Relaxed structures from a DFT study of these cases:
- an inhibitor layer of diethyl sulfide (bound by Et2S → Et2S*) on amorphous HfO2 with 6.7 OH per nm²
- a full inhibitor layer of diethyl sulfide (bound by Et2S → Et2S*) on amorphous HfO2 with 6.7 OH per nm²

They can include metastable forms and reference structures, such as a clean host or a free molecule. Learned potentials proposed many of the starting structures, and made any amorphous part.

A slab (H14Hf28O63), relaxed in r2SCAN+rVV10 with the first 49 atoms held:
105
Lattice="11.0452 0 0 -0.3012 10.8186 0 0 0 30" pbc="T T F"
H 3.936 6.808 6
O 4.147 7.473 6.655
H 0.503 1.544 7.021
H 2.618 3.776 7.005
O 1.034 0.885 7.479
O 1.971 3.436 7.627
H 6.892 8.544 7.691
O 1.544 9.102 7.87
O 9.528 8.735 8.066
Hf 3.057 7.979 8.209
H 4.377 10.627 8.22
O 2.018 6.307 8.3
O 4.565 9.685 8.312
O 6.901 8.257 8.61
Hf -0.088 9.996 8.559
O 10.165 4.413 8.75
Hf 2.333 1.742 8.914
O 4.261 1.958 8.916
Hf 1.026 4.792 8.981
H 6.879 6.044 8.958
O 9.872 0.572 9.287
O 6.962 5.309 9.578
O 7.571 2.533 9.751
Hf 8.725 8.243 9.782
O 1.72 0.124 9.932
Hf 5.617 9.168 10.042
O 1.548 3.061 10.13
Hf 8.717 4.309 10.109
O 3.958 7.954 10.117
Hf 5.618 2.347 10.356
O 9.403 6.454 10.389
O 10.53 9.066 10.431
O 5.564 0.263 10.567
Hf 8.797 1.012 10.78
O 7.66 9.826 10.836
O 0.983 5.385 10.872
O 5.046 4.194 10.951
O 6.887 7.56 10.973
O 9.74 2.813 11.216
Hf 6.206 5.764 11.69
O 1.466 8.172 11.661
Hf 0.733 10.249 11.7
Hf -0.152 6.857 11.828
Hf 0.517 3.438 11.92
O 7.726 4.499 11.956
O 4.279 2.079 12.061
O 6.846 1.814 12.203
Hf 3.387 7.977 12.179
O 5.192 9.052 12.168
O 9.956 0.164 12.263
O 0.979 1.477 12.338
O 4.173 6.113 12.329
O 2.797 10.177 12.549
Hf 5.153 0.3 12.633
O 10.298 5.038 12.595
Hf 7.383 8.698 12.744
Hf 4.028 4.003 12.771
O 9.406 8.09 12.791
O 2.089 3.873 13.158
O 6.733 6.887 13.467
O 6.688 10.46 13.49
Hf 7.484 3.127 13.608
O 5.779 4.248 13.605
O 0.45 9.904 13.728
O 0.391 6.871 13.919
Hf 10.789 1.063 13.99
O -0.07 3.155 14.228
O 3.018 8.109 14.242
O 8.86 1.725 14.261
O 4.431 0.15 14.531
Hf 10.227 5.154 14.58
O 8.285 4.701 14.798
Hf 10.156 8.595 14.752
O 7.942 8.765 14.833
Hf 2.247 10.084 14.76
H 5.805 4.862 14.922
O 3.202 5.202 15.011
Hf 7.912 0.13 15.142
O 1.573 1.225 15.07
O 6.564 1.868 15.095
Hf 1.864 3.327 15.158
O 3.909 2.862 15.28
Hf 7.419 6.695 15.374
Hf 1.93 6.803 15.376
O 9.629 10.52 15.394
O 9.459 6.839 15.62
O 0.749 5.048 15.82
O 5.887 5.302 15.843
O 0.994 8.62 15.86
Hf 4.929 1.326 16.082
O 3.113 10.678 16.708
O 6.24 10.697 16.705
Hf 4.189 4.67 16.794
O 6.627 7.651 16.944
H 6.144 9.767 16.988
O 2.352 3.584 17.243
O 2.961 6.45 17.171
H 6.032 7.15 17.521
H 2.508 10.734 17.453
O 5.022 2.793 17.615
H 1.679 4.163 17.621
H 3.174 6.918 17.982
O 4.924 5.516 18.483
H 5.224 2.78 18.551
H 5.719 5.197 18.912

A slab (C8H34Hf28O63S2), relaxed in r2SCAN+rVV10 with the first 49 atoms held:
135
Lattice="11.0452 0 0 -0.3012 10.8186 0 0 0 30" pbc="T T F"
H 3.936 6.808 6
O 4.147 7.473 6.655
H 0.503 1.544 7.021
H 2.618 3.776 7.005
O 1.034 0.885 7.479
O 1.971 3.436 7.627
H 6.892 8.544 7.691
O 1.544 9.102 7.87
O 9.528 8.735 8.066
Hf 3.057 7.979 8.209
H 4.377 10.627 8.22
O 2.018 6.307 8.3
O 4.565 9.685 8.312
O 6.901 8.257 8.61
Hf -0.088 9.996 8.559
O 10.165 4.413 8.75
Hf 2.333 1.742 8.914
O 4.261 1.958 8.916
Hf 1.026 4.792 8.981
H 6.879 6.044 8.958
O 9.872 0.572 9.287
O 6.962 5.309 9.578
O 7.571 2.533 9.751
Hf 8.725 8.243 9.782
O 1.72 0.124 9.932
Hf 5.617 9.168 10.042
O 1.548 3.061 10.13
Hf 8.717 4.309 10.109
O 3.958 7.954 10.117
Hf 5.618 2.347 10.356
O 9.403 6.454 10.389
O 10.53 9.066 10.431
O 5.564 0.263 10.567
Hf 8.797 1.012 10.78
O 7.66 9.826 10.836
O 0.983 5.385 10.872
O 5.046 4.194 10.951
O 6.887 7.56 10.973
O 9.74 2.813 11.216
Hf 6.206 5.764 11.69
O 1.466 8.172 11.661
Hf 0.733 10.249 11.7
Hf -0.152 6.857 11.828
Hf 0.517 3.438 11.92
O 7.726 4.499 11.956
O 4.279 2.079 12.061
O 6.846 1.814 12.203
Hf 3.387 7.977 12.179
O 5.192 9.052 12.168
O 9.954 0.162 12.26
O 0.978 1.477 12.338
O 4.181 6.113 12.336
O 2.789 10.16 12.541
Hf 5.187 0.306 12.642
O 10.288 5.037 12.585
Hf 4.022 4.004 12.757
O 9.403 8.098 12.776
Hf 7.378 8.703 12.764
O 2.089 3.85 13.158
O 6.775 6.862 13.488
O 6.692 10.457 13.523
Hf 7.463 3.123 13.626
O 5.749 4.237 13.643
O 0.449 9.898 13.719
O 0.397 6.86 13.907
Hf 10.776 1.064 13.978
O -0.083 3.16 14.222
O 3.01 8.098 14.242
O 8.854 1.732 14.264
O 4.382 0.175 14.501
Hf 10.197 5.155 14.565
Hf 10.152 8.591 14.718
Hf 2.237 10.078 14.74
O 8.27 4.675 14.825
O 7.971 8.775 14.861
H 5.772 4.865 14.973
O 3.164 5.151 15.02
O 1.545 1.219 15.078
O 6.529 1.858 15.077
Hf 7.933 0.15 15.206
Hf 1.834 3.321 15.161
O 3.851 2.82 15.39
Hf 7.371 6.716 15.426
Hf 1.93 6.792 15.366
O 9.658 10.516 15.38
O 9.436 6.846 15.567
O 0.705 5.057 15.846
O 5.848 5.299 15.903
O 0.97 8.591 15.87
Hf 4.932 1.26 16.096
O 6.095 7.913 16.496
H 5.966 9.559 16.642
O 6.109 10.553 16.607
H 5.254 7.508 16.735
O 3.088 10.627 16.695
Hf 4.164 4.561 16.805
H 9.844 3.257 17.012
O 3.101 6.51 17.099
H 10.803 1.802 17.313
O 2.288 3.561 17.266
H 2.487 10.642 17.443
O 5.154 2.739 17.613
H 1.648 4.176 17.641
S 8.448 1.526 17.681
C 10.011 2.439 17.719
H 9.912 9.926 17.679
H 10.416 5.805 17.839
H 6.014 2.85 18.035
H 3.153 6.809 18.01
H 9.893 7.463 17.968
S 8.106 5.886 18.219
C 9.813 6.485 18.445
O 4.56 5.213 18.684
H 7.604 10.339 18.711
C 9.776 10.277 18.702
H 10.927 0.1 18.941
C 8.756 0.186 18.876
H 6.201 7.084 18.854
C 10.339 2.969 19.102
H 0.218 3.551 19.081
H 4.866 4.553 19.309
C 7.167 6.967 19.341
H 7.661 7.942 19.343
H 9.813 9.422 19.381
H 9.531 3.607 19.462
H 10.488 2.159 19.817
H 8.659 0.603 19.88
C 10.311 6.54 19.877
H 0.316 6.842 19.877
H 10.233 5.576 20.379
H 9.761 7.274 20.467
H 6.489 5.432 20.688
C 6.986 6.401 20.738
H 7.931 6.268 21.263
H 6.354 7.068 21.329
